Relaxed structures: I41/amd YSi2(001) on Pm-3m TaIr3(100)

5 cells of YSi2(001) on 5 of TaIr3(100), with [210] along [012]; the film is strained by −1.7% and −1.7% in the plane and +2.4% along its normal. The learned potential PET-MAD placed the film on the substrate, for up to three pairs of terminations. DFT then relaxed up to 6 Å on each side of the interface, with the rest of the substrate held and the rest of the film rigid, and the same atoms of each slab alone.

The interface (45 Ir, 40 Si, 15 Ta and 20 Y atoms), relaxed in r2SCAN+rVV10:
120
Lattice="3.886 7.772 0 -7.772 3.886 0 0 0 38.4" pbc="T T F"
Ir -1.941 1.939 6.933
Ta -7.767 3.884 6.938
Ta -3.881 3.884 6.938
Ta 0.005 3.884 6.938
Ir -5.827 5.825 6.933
Ir -1.941 5.825 6.933
Ir 1.945 5.825 6.933
Ta -3.881 7.77 6.938
Ta 0.005 7.77 6.938
Ir -1.941 9.711 6.933
Ir 0.002 1.939 8.816
Ir -5.827 3.885 8.817
Ir -1.941 3.885 8.817
Ir -3.884 5.825 8.816
Ir 0.002 5.825 8.816
Ir -5.827 7.771 8.817
Ir -1.941 7.771 8.817
Ir 1.945 7.771 8.817
Ir -3.884 9.711 8.816
Ir 0.002 9.711 8.816
Ta 0.001 -0.001 10.824
Ir -1.944 1.942 10.778
Ta -3.885 3.885 10.824
Ta 0.001 3.885 10.824
Ir -5.83 5.828 10.778
Ir -1.944 5.828 10.778
Ir 1.942 5.828 10.778
Ta -3.885 7.771 10.824
Ta 0 7.771 10.824
Ir -1.944 9.714 10.778
Ir -0.011 1.942 12.704
Ir -5.829 3.874 12.704
Ir -1.943 3.885 12.717
Ir 1.943 3.896 12.705
Ir -3.875 5.827 12.704
Ir 0 5.834 12.722
Ir -1.937 7.771 12.722
Ir 1.937 7.771 12.722
Ir -3.886 9.713 12.715
Ir 0 9.707 12.722
Ir -5.829 5.827 14.564
Ir -1.952 1.924 14.678
Ta -3.871 3.902 14.735
Ta -0.015 3.867 14.734
Ir -1.934 5.844 14.678
Ir 1.93 5.833 14.676
Ta -3.903 7.787 14.735
Ta 0 7.771 14.749
Ir -1.93 9.707 14.676
Ta -3.87 11.64 14.736
Ir 0.071 1.919 16.517
Ir -5.808 3.962 16.518
Ir -3.958 5.85 16.517
Ir -5.851 7.691 16.518
Ir -1.943 3.884 16.634
Ir -3.886 9.713 16.646
Ir -3.851 1.954 16.683
Ir -0.035 5.815 16.681
Ir 1.951 7.733 16.685
Ir -1.951 7.808 16.684
Si -1.659 1.965 17.991
Si 1.956 5.527 17.993
Si -2.225 5.803 17.987
Si -1.958 10.012 17.996
Si 0 7.77 18.112
Y -5.832 5.818 19.027
Y 2.769 7.451 19.742
Y -2.78 8.074 19.736
Y -3.555 2.765 19.775
Y -0.338 4.982 19.766
Si -6.237 3.125 20.543
Si -5.431 8.511 20.548
Si -0.742 2.315 20.582
Si -3.152 5.435 20.581
Si -0.005 7.76 20.571
Si -2.34 1.179 21.939
Si 0.846 3.427 21.939
Si -4.742 4.322 21.939
Si -1.555 6.569 21.938
Si -3.89 9.704 21.911
Y 1.17 6.202 23.144
Y -1.181 9.317 23.143
Y 0.369 0.763 23.2
Y -1.948 3.873 23.156
Y -4.265 6.984 23.199
Si 0.77 3.484 24.337
Si -4.67 4.261 24.337
Si -1.562 6.592 24.337
Si 1.547 8.924 24.337
Si -3.893 9.701 24.337
Si -3.497 2.713 25.646
Si -0.388 5.045 25.646
Si -5.829 5.822 25.646
Si 2.72 7.376 25.646
Si -2.72 8.153 25.646
Y -0.778 2.325 26.779
Y -3.109 5.433 26.779
Y 0 7.765 26.779
Y -5.441 8.542 26.779
Y -2.332 10.874 26.779
Si -3.498 2.712 27.982
Si -0.389 5.043 27.982
Si -5.829 5.82 27.982
Si 2.72 7.375 27.982
Si -2.72 8.152 27.982
Si 0.384 0.771 29.27
Si -1.948 3.88 29.27
Si 1.161 6.212 29.27
Si -4.279 6.989 29.27
Si -1.171 9.321 29.27
Y 0.775 3.487 30.452
Y -4.666 4.264 30.452
Y -1.557 6.596 30.452
Y 1.552 8.927 30.452
Y -3.888 9.704 30.452
Si -1.948 3.872 31.567
Si -7.389 4.649 31.567
Si 1.161 6.204 31.567
Si -4.28 6.981 31.567
Si -1.171 9.312 31.567

The strained slab of I41/amd YSi2(001) alone (40 Si and 20 Y atoms), relaxed in r2SCAN+rVV10:
60
Lattice="3.886 7.772 0 -7.772 3.886 0 0 0 26.88" pbc="T T F"
Si -0.787 2.309 6.875
Si -3.119 5.418 6.875
Si -0.01 7.749 6.875
Si -5.45 8.526 6.875
Si -2.342 10.858 6.875
Y -3.507 2.698 8.016
Y -0.399 5.029 8.016
Y -5.839 5.806 8.016
Y 2.71 7.361 8.016
Y -2.73 8.138 8.016
Si -0.788 2.309 9.161
Si 2.321 4.641 9.161
Si -3.119 5.418 9.161
Si -0.01 7.75 9.161
Si -2.342 10.859 9.161
Si 0.768 3.474 10.431
Si -4.673 4.252 10.431
Si -1.564 6.583 10.431
Si 1.545 8.915 10.431
Si -3.896 9.692 10.431
Y -1.952 3.863 11.608
Y -7.392 4.64 11.608
Y 1.157 6.195 11.608
Y -4.284 6.972 11.608
Y -1.175 9.304 11.608
Si 0.767 3.474 12.781
Si -4.674 4.251 12.781
Si -1.565 6.583 12.781
Si 1.544 8.914 12.781
Si -3.897 9.691 12.781
Si -3.501 2.703 14.09
Si -0.392 5.035 14.09
Si -5.833 5.812 14.09
Si 2.717 7.366 14.09
Si -2.724 8.143 14.09
Y -0.781 2.315 15.223
Y -3.113 5.423 15.223
Y -0.004 7.755 15.223
Y -5.444 8.532 15.223
Y -2.336 10.864 15.223
Si -3.501 2.702 16.426
Si -0.392 5.033 16.426
Si -5.833 5.811 16.426
Si 2.716 7.365 16.426
Si -2.724 8.142 16.426
Si 0.38 0.762 17.715
Si -1.951 3.87 17.715
Si 1.157 6.202 17.715
Si -4.283 6.979 17.715
Si -1.174 9.311 17.715
Y 0.771 3.477 18.897
Y -4.669 4.254 18.897
Y -1.56 6.586 18.897
Y 1.548 8.917 18.897
Y -3.892 9.694 18.897
Si -1.952 3.862 20.012
Si -7.392 4.639 20.012
Si 1.157 6.194 20.012
Si -4.283 6.971 20.012
Si -1.175 9.303 20.012

The interface (45 Ir, 40 Si, 15 Ta and 20 Y atoms), relaxed in r2SCAN+rVV10:
120
Lattice="3.886 7.772 0 -7.772 3.886 0 0 0 38.4" pbc="T T F"
Ir -3.883 1.944 6.858
Ir 0.003 1.944 6.858
Ir -5.825 3.883 6.858
Ir -1.939 3.883 6.858
Ir -3.883 5.83 6.858
Ir 0.003 5.83 6.858
Ir -5.825 7.769 6.858
Ir -1.939 7.769 6.858
Ir 1.947 7.769 6.858
Ir -3.883 9.716 6.858
Ta -7.771 3.886 8.645
Ta -3.885 3.887 8.645
Ta 0.002 3.887 8.645
Ta -3.885 7.772 8.645
Ta 0.001 7.773 8.645
Ir -1.944 1.941 8.687
Ir -5.83 5.827 8.687
Ir -1.944 5.827 8.687
Ir 1.942 5.827 8.687
Ir -1.944 9.713 8.687
Ir 0 1.941 10.659
Ir -5.829 3.886 10.659
Ir -1.943 3.886 10.659
Ir 1.943 3.886 10.659
Ir -3.886 5.827 10.659
Ir 0 5.827 10.659
Ir -1.943 7.772 10.659
Ir 1.943 7.772 10.659
Ir -3.886 9.713 10.659
Ir 0 9.713 10.659
Ta -3.897 3.881 12.544
Ta 0.011 3.889 12.544
Ta 0 7.771 12.543
Ir -1.943 1.928 12.588
Ir -5.829 5.828 12.603
Ir -1.942 5.843 12.588
Ir 1.942 5.83 12.607
Ta -3.885 7.779 12.56
Ir -1.942 9.712 12.607
Ta -3.886 11.649 12.56
Ir -1.942 3.886 14.457
Ir 0.012 1.939 14.561
Ir -5.853 3.89 14.578
Ir -3.896 5.831 14.561
Ir 0.02 5.853 14.575
Ir -5.804 7.766 14.578
Ir -1.931 7.787 14.572
Ir 1.933 7.755 14.571
Ir -3.885 9.714 14.576
Ir -0.019 9.69 14.574
Ta -3.792 3.873 16.35
Ta -0.092 3.897 16.349
Ta -0.068 0.075 16.447
Ir -1.953 2 16.417
Ir -1.931 5.771 16.421
Ta -3.818 7.694 16.445
Ir 1.989 5.785 16.53
Ta 0.003 7.772 16.545
Ir -1.987 9.756 16.53
Ir -5.828 5.828 16.554
Si 1.713 3.841 18.071
Si -5.599 3.927 18.068
Si -3.883 9.71 18.165
Si -1.758 6.869 18.382
Si 1.771 8.686 18.384
Y -1.933 3.891 19.327
Y 1.141 6.263 19.592
Y -1.119 9.29 19.59
Y 0.332 0.823 19.905
Y -4.201 6.962 19.905
Si 0.78 3.574 20.478
Si -4.648 4.21 20.471
Si -2.35 1.274 20.721
Si -1.516 6.509 20.719
Si -3.876 9.721 20.677
Si -0.756 2.461 22.015
Si -6.159 3.11 21.971
Si 2.295 4.673 21.972
Si -3.109 5.322 22.012
Si 0.01 7.777 21.963
Y 2.73 7.397 23.212
Y -2.707 8.159 23.211
Y -3.501 2.71 23.263
Y -0.362 5.074 23.263
Y -5.818 5.835 23.26
Si -0.767 2.336 24.417
Si -6.207 3.114 24.417
Si -3.099 5.445 24.417
Si 0.01 7.777 24.417
Si -5.43 8.554 24.417
Si -1.926 3.897 25.726
Si -7.366 4.675 25.726
Si 1.183 6.229 25.726
Si -4.257 7.006 25.726
Si -1.148 9.338 25.726
Y -2.315 1.177 26.859
Y 0.794 3.509 26.859
Y -4.646 4.286 26.859
Y -1.538 6.618 26.859
Y -3.869 9.727 26.859
Si -1.926 3.896 28.062
Si -7.366 4.673 28.062
Si 1.183 6.228 28.062
Si -4.257 7.005 28.062
Si -1.149 9.336 28.062
Si -3.485 2.733 29.35
Si -0.376 5.065 29.35
Si -5.817 5.842 29.35
Si 2.733 7.396 29.35
Si -2.708 8.174 29.35
Y -0.762 2.34 30.532
Y -6.203 3.117 30.532
Y -3.094 5.448 30.532
Y 0.015 7.78 30.532
Y -5.425 8.557 30.532
Si -3.485 2.725 31.648
Si -0.376 5.056 31.648
Si -5.817 5.834 31.648
Si 2.732 7.388 31.648
Si -2.708 8.165 31.648
